Relaxed point defects in V2C (P-3m1)

Each is one defect in a periodic cell, named by the atoms that it adds and removes. Nearby atoms may have rearranged, and its site needn't be the most stable one. Unless it was free, the lattice is the bulk crystal's, which may come from another functional.

Cr in place of one V atom (C24CrV47, net moment 0.5 μB), relaxed in r2SCAN:
72
Lattice="8.6306 4.9829 0 -8.6306 4.9829 0 28.7688 0 9.0043" pbc="T T T"
C -1.433 2.488 0.005
C 1.433 2.489 0.005
C 4.313 2.49 0.002
C -5.756 4.984 0.001
C -2.875 4.982 0.002
C 0 4.981 0.001
C 2.874 4.982 0.003
C 5.756 4.984 0.001
C 8.631 4.989 0.005
C -1.438 7.477 0.002
C 1.439 7.477 0.003
C 4.318 7.473 0.003
V 2.869 1.662 1.147
V 5.754 1.661 1.149
V -1.435 4.145 1.147
V 1.435 4.145 1.147
V 4.316 4.152 1.143
V 7.197 4.159 1.147
V 10.064 4.159 1.147
V 0 6.643 1.143
V 2.877 6.644 1.149
V 5.762 6.645 1.147
Cr 8.631 6.644 1.098
V 4.315 9.136 1.143
V 7.197 5.816 3.346
V 10.064 5.817 3.346
V 8.63 8.299 3.346
V 10.07 0.827 3.359
V 5.758 3.324 3.358
V 8.631 3.316 3.36
V 11.504 3.323 3.359
V 14.379 3.325 3.36
V 4.318 5.816 3.359
V 12.942 5.816 3.358
V 15.823 5.809 3.358
V 11.513 8.308 3.36
C 12.944 2.493 4.504
C 15.822 2.492 4.495
C 5.758 4.985 4.5
C 8.631 4.982 4.495
C 11.504 4.985 4.5
C 14.382 4.984 4.504
C 17.261 4.979 4.5
C 20.14 4.984 4.504
C 10.07 7.475 4.495
C 12.948 7.476 4.504
C 15.823 7.472 4.504
C 18.699 7.472 4.504
V 17.261 1.661 5.64
V 20.136 1.662 5.646
V 12.943 4.154 5.646
V 15.823 4.15 5.646
V 18.699 4.15 5.645
V 21.58 4.154 5.646
V 24.456 4.153 5.646
V 14.384 6.644 5.647
V 17.261 6.64 5.646
V 20.138 6.644 5.648
V 23.017 6.644 5.645
V 18.698 9.137 5.645
V 24.453 0.829 7.863
V 20.138 3.328 7.865
V 23.017 3.322 7.863
V 25.897 3.319 7.865
V 28.768 3.32 7.865
V 18.702 5.814 7.865
V 21.575 5.815 7.865
V 24.455 5.813 7.861
V 27.33 5.815 7.861
V 30.206 5.815 7.863
V 23.01 8.302 7.865
V 25.891 8.304 7.861
